Relaxed point defects in ZnZrN2 (Pna21)

Each is one defect in a periodic cell, named by the atoms that it adds and removes. Nearby atoms may have rearranged, and its site needn't be the most stable one. Unless it was free, the lattice is the bulk crystal's, which may come from another functional.

Zr in place of one N atom (N31Zn16Zr17, charge -4, atomic moments summing to 0.6 μB), loosely relaxed in r2SCAN+rVV10:
64
Lattice="0 0 10.3976 -6.0409 -6.8376 5.1988 6.0409 -6.8376 5.1988" pbc="T T T"
N 0.43 -2.539 2.005
Zr -0.439 -0.706 2.632
N -0.291 -4.237 4.516
N -3.548 -5.869 4.661
N 2.65 -5.912 4.667
Zr -2.381 -4.1 4.697
N -0.6 -0.872 4.831
Zr 0.612 -5.943 5.116
Zn 0.634 -2.582 5.12
Zr 3.74 -4.348 5.413
N -2.489 -3.872 6.753
N 0.495 -2.669 7.118
Zr -0.702 -0.973 7.146
N 3.612 -7.483 7.224
N 0.472 -5.962 7.187
N 0.389 -9.368 7.292
N -2.44 -7.774 7.271
Zr 2.502 -9.246 7.359
N 3.378 -4.162 7.491
Zn -0.679 -4.224 7.667
Zr -3.628 -9.361 7.821
Zn 2.433 -5.963 7.814
Zr -0.527 -7.653 7.855
Zn -3.697 -6.541 8.31
N -0.688 -1.125 9.385
N 2.474 -9.278 9.483
N -0.46 -4.335 9.739
N 2.492 -5.953 9.828
N -0.35 -11.155 9.866
N -3.364 -9.532 9.915
N -0.426 -7.704 9.968
Zn 0.638 -9.387 10.257
Zn 3.347 -7.71 10.299
Zr -2.436 -4.361 10.313
N -3.338 -6.189 10.359
Zr 3.5 -4.221 10.372
Zn 0.35 -2.503 10.368
Zr 0.561 -5.959 10.47
Zn -2.378 -7.892 10.562
Zr 1.462 -11.608 11.796
N 3.262 -7.67 12.343
N 0.522 -9.656 12.421
N 3.462 -4.253 12.439
N 0.508 -6.06 12.537
N -2.446 -4.199 12.546
N -2.445 -7.741 12.594
Zn -3.409 -5.976 12.735
Zn -0.418 -4.27 12.896
Zr -0.449 -7.87 12.992
Zn 2.556 -5.969 13.031
Zr -3.688 -9.301 13.11
Zn -0.75 -11.418 13.236
Zr 2.513 -9.377 13.27
N -0.54 -7.621 15.052
N -0.55 -10.959 15.237
N -3.612 -9.31 15.184
Zr 0.62 -12.704 15.411
N 2.461 -9.296 15.432
Zn 3.698 -7.587 15.592
Zn 0.419 -9.3 15.654
Zn -2.576 -7.535 15.657
N 0.443 -12.871 17.71
Zn -0.592 -11.032 18.108
Zr 0.453 -13.042 19.902

Zr in place of one Zn atom (N32Zn15Zr17, charge +1, atomic moments summing to 0.6 μB), loosely relaxed in r2SCAN+rVV10:
64
Lattice="0 0 10.3976 -6.0409 -6.8376 5.1988 6.0409 -6.8376 5.1988" pbc="T T T"
N 0.441 -2.557 2.029
Zr -0.566 -0.852 2.604
N -3.418 -6.003 4.61
N 2.572 -6.008 4.587
N -0.489 -4.235 4.613
N -0.487 -0.793 4.698
Zr 0.57 -5.924 5.115
Zr -2.486 -4.26 5.213
Zr 3.56 -4.336 5.201
Zn 0.5 -2.556 5.163
N -2.609 -7.679 7.216
N 3.519 -7.615 7.165
N 0.52 -5.956 7.188
N 0.447 -2.557 7.192
N -2.49 -4.206 7.334
N 3.523 -4.235 7.283
N 0.431 -9.396 7.415
Zr 2.523 -9.37 7.535
Zr -3.6 -9.408 7.749
Zr -0.603 -7.621 7.679
Zr -0.603 -0.878 7.717
Zn -3.537 -5.962 7.761
Zn 2.507 -5.978 7.774
Zn -0.459 -4.254 7.777
N 2.616 -9.38 9.64
N -0.495 -11.174 9.779
N -3.51 -9.465 9.842
N -0.497 -7.619 9.798
N -3.452 -6.031 9.789
N 2.573 -6.009 9.804
N -0.382 -4.262 9.807
N -0.486 -0.851 9.793
Zr 0.563 -9.459 10.181
Zr 0.632 -12.85 10.349
Zr -2.396 -4.336 10.279
Zr 3.607 -4.295 10.311
Zn -2.547 -7.72 10.374
Zn 3.544 -7.682 10.369
Zr 0.603 -5.938 10.415
Zn 0.504 -2.545 10.389
N 0.389 -9.353 12.322
N -2.484 -4.286 12.347
N 0.501 -12.84 12.433
N -2.58 -7.673 12.402
N 3.404 -7.747 12.405
N 3.507 -4.279 12.394
N 0.478 -6.009 12.501
Zn -0.503 -11.123 12.965
Zr -3.616 -9.368 12.964
Zr 2.39 -9.406 13.046
Zr -0.622 -7.686 13.022
Zn -3.501 -5.954 12.973
Zn 2.518 -5.998 12.957
Zn -0.523 -4.258 12.981
N -0.414 -11.075 15.006
N -3.526 -9.43 15.048
N -0.501 -7.681 15.128
N 2.489 -9.44 15.162
Zn 3.568 -7.678 15.539
Zr 0.614 -12.779 15.581
Zn 0.476 -9.391 15.643
Zn -2.533 -7.72 15.578
N 0.514 -12.842 17.66
Zn -0.556 -11.167 18.105

Zr in place of one Zn atom (N80Zn39Zr41, charge +2), relaxed in r2SCAN+rVV10:
160
Lattice="0 13.6752 0 6.0409 6.8376 -10.3976 -12.0817 6.8376 -5.1988" pbc="T T T"
N -5.591 17.959 -13.784
N -2.593 12.836 -13.574
N -5.536 14.504 -13.583
N -2.53 16.287 -13.618
N -2.616 19.621 -13.607
N -5.569 21.34 -13.623
N -5.606 24.771 -13.578
N -2.533 23.079 -13.536
Zn -6.559 16.218 -13.073
Zr -6.628 19.656 -13.056
Zr -3.608 11.123 -13.036
Zr -6.627 12.799 -13.047
Zr -0.598 12.811 -13.028
Zn -3.518 14.553 -13.03
Zn -0.523 16.243 -13.011
Zr -3.609 17.94 -13.009
Zr -0.608 19.628 -13.031
Zn -3.541 21.35 -13.035
Zn -6.533 23.068 -13.015
Zn -0.515 23.053 -13.001
N -6.451 16.272 -11.051
N -0.439 9.375 -10.956
N -6.518 12.844 -10.965
N -3.447 14.543 -10.992
N 2.573 14.551 -10.958
N -0.458 16.261 -10.963
N -6.531 19.659 -10.985
N -3.452 21.327 -10.997
N 2.513 21.296 -10.962
N -6.437 23.051 -10.986
N -3.515 11.091 -10.949
N 2.503 11.062 -10.949
N -0.503 12.846 -10.938
N -3.518 17.918 -10.932
N 2.485 17.908 -10.92
N -0.521 19.648 -10.942
Zr 3.522 9.323 -10.461
Zr -2.445 9.373 -10.453
Zn 3.454 12.82 -10.454
Zr -5.442 14.561 -10.463
Zr -8.44 22.991 -10.48
Zn -5.53 11.108 -10.432
Zn 0.468 11.107 -10.426
Zn -2.523 12.822 -10.427
Zn -8.508 12.862 -10.434
Zr 0.569 14.555 -10.431
Zr -2.434 16.226 -10.374
Zr 3.579 16.245 -10.357
Zr -8.442 16.255 -10.448
Zn -5.532 17.951 -10.4
Zn 0.487 17.956 -10.36
Zn -8.549 19.62 -10.424
Zn -2.507 19.642 -10.379
Zn 3.491 19.611 -10.392
Zr -5.432 21.347 -10.421
Zr 0.535 21.334 -10.365
N -8.515 9.369 -8.394
N -2.529 9.41 -8.363
N 3.513 9.414 -8.386
N -5.606 11.106 -8.397
N 0.439 11.104 -8.384
N -2.585 12.833 -8.386
N 3.477 12.841 -8.414
N -8.586 12.886 -8.398
N -5.529 14.531 -8.375
N -8.54 16.283 -8.36
N -5.603 17.942 -8.378
N -8.615 19.65 -8.39
N 3.442 5.969 -8.343
N 0.474 7.633 -8.252
N 0.486 14.517 -8.334
N -2.516 16.266 -8.282
N 0.434 17.957 -8.298
N -2.565 19.654 -8.337
N -5.529 21.321 -8.339
N 3.497 16.287 -8.245
Zr -9.565 11.124 -8.071
Zr -3.608 11.122 -7.861
Zr 2.435 11.13 -7.871
Zr -6.599 12.825 -7.851
Zn -3.523 7.695 -7.813
Zn 2.517 7.694 -7.812
Zn -6.506 9.386 -7.848
Zn -0.527 9.41 -7.826
Zr -0.596 12.805 -7.834
Zn -3.535 14.524 -7.813
Zn 2.489 14.521 -7.819
Zn -9.548 14.57 -7.846
Zn -6.54 16.235 -7.811
Zn -0.499 16.23 -7.778
Zr -9.648 17.962 -7.831
Zr -3.618 17.964 -7.798
Zr -6.631 19.635 -7.812
Zn -9.551 21.353 -7.832
Zr 2.416 17.981 -7.716
Zr -0.608 19.626 -7.696
N -9.552 11.093 -5.911
N -9.491 7.672 -5.788
N -3.466 7.684 -5.779
N 2.618 7.714 -5.782
N -6.474 9.404 -5.804
N -0.454 9.448 -5.794
N -3.542 11.088 -5.771
N 2.518 11.085 -5.785
N -6.562 12.84 -5.758
N -9.531 14.532 -5.8
N -3.479 14.5 -5.776
N 2.578 14.471 -5.787
N -6.489 16.242 -5.776
N -6.542 6 -5.724
N -0.519 12.848 -5.738
N -0.438 16.245 -5.714
N -9.566 17.923 -5.737
N -3.543 17.911 -5.704
N 2.511 4.242 -5.574
N -0.502 6.015 -5.553
Zr -11.595 11.116 -5.493
Zr -11.487 7.63 -5.261
Zr 0.618 7.785 -5.261
Zr -8.461 9.384 -5.307
Zr -11.53 14.594 -5.312
Zn 0.475 4.253 -5.158
Zn -2.593 5.975 -5.201
Zr -5.456 7.708 -5.224
Zr -2.449 9.399 -5.248
Zn -5.543 11.119 -5.228
Zn 0.508 11.133 -5.232
Zn -8.552 12.848 -5.243
Zn -2.539 12.794 -5.222
Zr -5.472 14.536 -5.227
Zr 0.59 14.522 -5.221
Zr -8.481 16.221 -5.227
Zr -2.458 16.195 -5.237
Zn -11.575 17.949 -5.217
Zn -5.564 17.944 -5.195
Zn -8.546 19.637 -5.21
N -5.629 4.253 -3.157
N -2.648 6.004 -3.161
N 0.517 7.755 -3.177
N -2.538 9.425 -3.162
N -5.621 11.102 -3.187
N 0.443 11.112 -3.194
N -2.607 12.803 -3.176
N -5.56 7.686 -3.134
N -5.569 14.491 -3.146
N 0.507 14.484 -3.122
N -2.553 16.221 -3.135
N 0.431 4.26 -2.96
Zr -0.622 6.051 -2.845
Zn -0.562 2.481 -2.7
Zr -3.632 4.269 -2.648
Zn -3.554 7.728 -2.606
Zn -0.541 9.442 -2.632
Zr -3.632 11.108 -2.618
Zr -0.611 12.782 -2.647
Zn -3.569 14.488 -2.616
N -0.55 6.04 -0.695
N -0.493 2.493 -0.604
N -0.486 9.448 -0.587
N -0.531 12.81 -0.546

Zn in place of one Zr atom (N80Zn41Zr39, charge -2), relaxed in r2SCAN+rVV10:
160
Lattice="0 13.6752 0 6.0409 6.8376 -10.3976 -12.0817 6.8376 -5.1988" pbc="T T T"
N -2.555 12.808 -13.589
N -2.521 16.258 -13.556
N -5.607 17.959 -13.596
N -2.568 19.66 -13.613
N -5.53 21.337 -13.577
N -2.497 23.072 -13.594
N -5.549 24.729 -13.595
N -5.517 14.537 -13.375
Zr -6.597 12.823 -13.25
Zr -0.57 12.784 -13.069
Zn -3.526 14.522 -13.07
Zn -0.51 16.239 -13.062
Zr -3.611 17.959 -13.074
Zr -6.629 19.648 -13.058
Zr -0.579 19.633 -13.053
Zn -3.515 21.364 -13.054
Zn -0.494 23.047 -13.053
Zr -3.579 24.776 -13.06
Zn -6.529 16.236 -13.045
Zn -6.536 23.067 -13.043
N -6.567 12.789 -11.09
N -0.436 9.398 -11.011
N -3.518 11.055 -10.963
N 2.549 11.057 -10.966
N -0.487 12.825 -10.973
N -3.433 14.503 -10.998
N 2.596 14.51 -11.016
N -0.44 16.247 -11.017
N -6.506 16.273 -10.979
N -3.534 17.927 -10.979
N 2.511 17.912 -10.985
N -6.552 19.686 -10.964
N -0.504 19.676 -10.964
N 2.569 21.335 -11.007
N -3.462 21.353 -11.007
N -6.498 23.06 -11.001
Zr -5.48 14.507 -10.643
Zn -5.566 11.117 -10.486
Zn 0.533 11.096 -10.458
Zn -8.534 12.793 -10.49
Zn -2.519 12.797 -10.463
Zn 3.532 12.791 -10.452
Zr 0.594 14.544 -10.494
Zr -8.491 16.228 -10.465
Zr -2.443 16.215 -10.485
Zr 3.617 16.22 -10.478
Zr 3.654 9.338 -10.432
Zr -2.427 9.369 -10.446
Zn 0.503 17.946 -10.449
Zn -5.55 17.956 -10.44
Zn -2.526 19.644 -10.448
Zn 3.519 19.642 -10.434
Zn -8.572 19.655 -10.431
Zr -5.46 21.376 -10.449
Zr 0.593 21.375 -10.449
Zr -8.494 23.046 -10.446
N -5.551 14.488 -8.496
N 3.413 5.997 -8.39
N 0.487 7.669 -8.357
N -8.585 9.411 -8.36
N -2.523 9.414 -8.354
N -5.612 11.088 -8.427
N 0.442 11.081 -8.423
N -8.626 12.816 -8.431
N -2.596 12.809 -8.424
N 3.457 12.825 -8.412
N 0.506 14.51 -8.41
N -2.529 16.248 -8.391
N -8.57 16.264 -8.371
N 3.533 16.258 -8.393
N -5.61 17.942 -8.398
N 0.435 17.938 -8.412
N -8.633 19.678 -8.394
N -2.588 19.662 -8.405
N -5.549 21.34 -8.357
N 3.52 9.424 -8.328
Zr -9.658 11.122 -7.852
Zr -3.622 11.12 -7.864
Zr 2.431 11.124 -7.856
Zr -6.623 12.812 -7.912
Zr -0.588 12.797 -7.927
Zn -9.561 14.525 -7.863
Zn -3.563 14.517 -7.896
Zn 2.521 14.538 -7.862
Zn -6.529 16.198 -7.894
Zn -0.508 16.227 -7.868
Zr -3.611 17.949 -7.875
Zr -9.658 17.973 -7.86
Zr 2.438 17.956 -7.862
Zr -0.591 19.635 -7.859
Zn -3.536 7.687 -7.832
Zn 2.514 7.699 -7.826
Zn -6.572 9.395 -7.833
Zn -0.502 9.397 -7.828
Zr -6.642 19.64 -7.843
Zn -9.646 21.365 -7.763
N -0.515 12.823 -5.859
N 2.504 4.231 -5.774
N -0.51 5.996 -5.77
N -9.581 7.669 -5.76
N -3.467 7.678 -5.795
N 2.569 7.673 -5.789
N -6.521 9.391 -5.797
N -0.437 9.419 -5.788
N -9.586 11.089 -5.767
N -3.529 11.089 -5.768
N 2.494 11.097 -5.76
N -6.538 12.837 -5.812
N -9.492 14.507 -5.821
N -3.461 14.501 -5.836
N 2.572 14.514 -5.826
N -6.461 16.223 -5.837
N -0.446 16.235 -5.832
N -9.546 17.91 -5.778
N -3.52 17.913 -5.788
N -6.55 19.67 -5.756
Zr -5.476 7.705 -5.261
Zr 0.579 7.701 -5.259
Zr -8.554 9.335 -5.266
Zr -2.44 9.387 -5.266
Zn -11.612 11.048 -5.252
Zn -5.566 11.099 -5.257
Zn -8.554 12.79 -5.262
Zr -11.488 14.532 -5.27
Zr -5.447 14.523 -5.27
Zr 0.566 14.515 -5.293
Zr -8.462 16.21 -5.29
Zr -2.436 16.205 -5.276
Zn -5.54 17.939 -5.255
Zn 0.493 4.257 -5.239
Zn -2.529 5.962 -5.243
Zn 0.472 11.151 -5.209
Zn -2.485 12.813 -5.229
Zn -11.563 17.966 -5.241
Zn -8.632 19.685 -5.238
Zn -11.497 7.733 -5.125
N -5.584 4.238 -3.212
N 0.428 4.257 -3.205
N -2.585 5.973 -3.206
N -5.538 7.666 -3.166
N 0.493 7.674 -3.172
N -2.515 9.422 -3.177
N -5.586 11.106 -3.213
N 0.413 11.168 -3.164
N -2.521 12.834 -3.183
N -5.529 14.486 -3.181
N 0.488 14.514 -3.241
N -2.512 16.242 -3.194
Zr -3.588 4.255 -2.65
Zr -0.587 5.961 -2.663
Zn -3.517 7.689 -2.66
Zr -3.581 11.141 -2.674
Zn -0.468 2.52 -2.567
Zn -0.492 9.425 -2.647
Zn -3.507 14.523 -2.643
Zr -0.553 12.881 -2.466
N -0.444 2.523 -0.565
N -0.496 5.997 -0.578
N -0.426 9.399 -0.609
N -0.511 12.844 -0.397
